Relaxed structures: In0.6875Ga0.3125As/In0.3125Al0.6875As0.875Sb0.125 on In0.3125Al0.6875As0.875Sb0.125(001)

Each layer is strained to the substrate's lattice, and an alloy is one quasirandom cell.

Bulk In0.6875Ga0.3125As, strained in its (001) plane (16 As, 5 Ga and 11 In atoms), relaxed in r2SCAN+rVV10:
32
Lattice="8.283 0 0 0 8.283 0 0 0 12.1025" pbc="T T T"
In 4.159 4.16 0.675
In 8.267 4.162 0.67
Ga 4.161 8.265 0.675
In 8.269 8.261 0.673
As 2.181 0.001 2.146
As 2.071 4.139 2.216
As 6.214 4.147 2.245
As 6.105 8.271 2.174
In 2.113 2.064 3.783
In 6.173 2.062 3.79
In 2.116 6.218 3.775
In 6.174 6.218 3.782
As 0.003 2.06 5.321
As 8.278 6.224 5.291
As 4.141 2.171 5.444
As 4.155 6.113 5.415
Ga 4.158 4.16 6.904
In 8.262 4.159 6.888
In 4.162 8.268 6.886
In 8.259 8.267 6.884
As 6.107 4.141 8.435
As 2.172 4.238 8.35
As 2.069 8.188 8.408
As 6.208 0.003 8.493
In 2.102 2.077 9.833
Ga 6.169 2.07 9.843
Ga 2.109 6.213 9.827
Ga 6.179 6.215 9.835
As 0.005 6.199 11.145
As 8.182 2.081 11.229
As 4.231 1.978 11.344
As 4.143 6.303 11.261

Bulk In0.3125Al0.6875As0.875Sb0.125, strained in its (001) plane (11 Al, 14 As, 5 In and 2 Sb atoms), relaxed in r2SCAN+rVV10:
32
Lattice="8.283 0 0 0 8.283 0 0 0 11.6887" pbc="T T T"
Al 4.161 0.031 0.642
In 8.258 0.013 0.654
Al 4.146 4.112 0.659
Al 8.28 4.122 0.675
As 2.073 4.111 1.961
As 2.18 0.024 2.071
As 6.212 4.025 2.058
As 6.099 0.12 2.166
In 2.149 6.161 3.535
In 2.071 2.119 3.637
Al 6.206 2.108 3.647
In 6.139 6.183 3.563
As 4.228 2.196 5.115
As 8.201 2.102 5.171
As 4.127 6.081 5.198
Sb 0.021 6.209 5.255
In 4.073 0.015 6.569
Al 0.094 0.134 6.65
Al 4.147 4.116 6.645
Al 8.273 4.036 6.727
As 2.098 4.111 8.07
As 6.18 4.121 8.081
As 2.003 0.026 8.185
Sb 6.285 0.008 8.194
Al 2.088 2.105 9.524
Al 2.071 6.173 9.507
Al 6.188 2.197 9.6
Al 6.203 6.074 9.583
As 4.124 2.089 10.942
As 0.013 2.193 10.873
As 0.004 6.086 10.9
As 4.135 6.194 10.964

A superlattice of the two layers (15 Al, 45 As, 6 Ga, 27 In and 3 Sb atoms), relaxed in r2SCAN:
96
Lattice="8.283 0 0 0 8.283 0 0 0 35.6856" pbc="T T T"
Ga 4.161 0.04 0.709
In 4.155 4.112 0.714
In 8.26 0.125 0.839
In 8.263 4.01 0.754
As 2.209 0.057 2.223
As 6.067 0.047 2.259
As 2.081 4.094 2.272
As 6.197 4.101 2.301
In 2.111 6.218 3.777
In 6.177 6.216 3.785
In 2.141 2.074 3.888
In 6.142 2.074 3.904
As 8.278 6.226 5.299
As 0.003 2.063 5.374
As 4.154 6.113 5.421
As 4.137 2.179 5.553
Ga 4.156 4.191 6.947
In 8.26 4.172 6.91
In 4.161 8.245 6.923
In 8.257 8.258 6.906
As 2.166 4.248 8.37
As 2.063 8.184 8.428
As 6.214 -0.001 8.514
As 6.11 4.151 8.454
In 2.097 2.08 9.84
Ga 2.104 6.213 9.836
Ga 6.186 6.215 9.845
Ga 6.17 2.073 9.852
As 0.007 6.185 11.143
As 8.182 2.098 11.239
As 4.142 6.302 11.247
As 4.228 1.974 11.345
In 8.275 8.251 12.737
In 4.157 4.167 12.755
In 8.269 4.175 12.794
Ga 4.158 8.25 12.763
As 6.123 8.241 14.227
As 2.169 8.257 14.215
As 2.091 4.162 14.315
As 6.193 4.171 14.337
In 2.114 2.046 15.81
In 6.181 2.038 15.797
In 2.126 6.23 15.892
In 6.17 6.235 15.887
As 8.281 2.124 17.325
As 4.156 2.05 17.434
As 8.275 6.149 17.405
As 4.165 6.23 17.554
Al 4.18 4.091 18.801
Al 8.257 4.107 18.752
Al 4.168 0.05 18.856
In 8.267 0.025 18.873
As 2.064 4.092 20.043
As 6.232 4.011 20.196
As 2.188 0.032 20.261
As 6.104 0.128 20.356
In 2.144 6.127 21.646
In 6.145 6.169 21.699
In 2.07 2.145 21.776
Al 6.214 2.116 21.801
As 4.228 2.205 23.243
As 8.206 2.11 23.302
As 4.121 6.073 23.311
Sb 0.028 6.206 23.374
In 4.075 0.012 24.676
Al 0.099 0.135 24.756
Al 8.275 4.04 24.837
Al 4.147 4.121 24.758
As 2.095 4.114 26.159
As 6.183 4.123 26.17
As 2 0.026 26.286
Sb 6.293 0.007 26.298
Al 2.08 2.114 27.603
Al 2.063 6.165 27.584
Al 6.194 2.21 27.684
Al 6.209 6.063 27.667
As 4.118 2.103 28.993
As 0.016 2.221 28.959
As 0.006 6.059 28.981
As 4.128 6.181 29.01
Al 4.155 0.026 30.327
In 8.253 0.009 30.362
Al 4.126 4.116 30.403
Al 0.006 4.125 30.488
As 2.183 0.021 31.736
As 6.083 0.112 31.825
As 6.167 4.029 31.812
As 2.104 4.122 31.778
Al 6.159 2.059 33.329
In 2.208 6.236 33.285
In 6.093 6.219 33.267
In 2.104 2.046 33.365
As 8.166 2.038 34.745
As 4.242 1.985 34.876
Sb 0.006 6.234 34.879
As 4.155 6.308 34.996
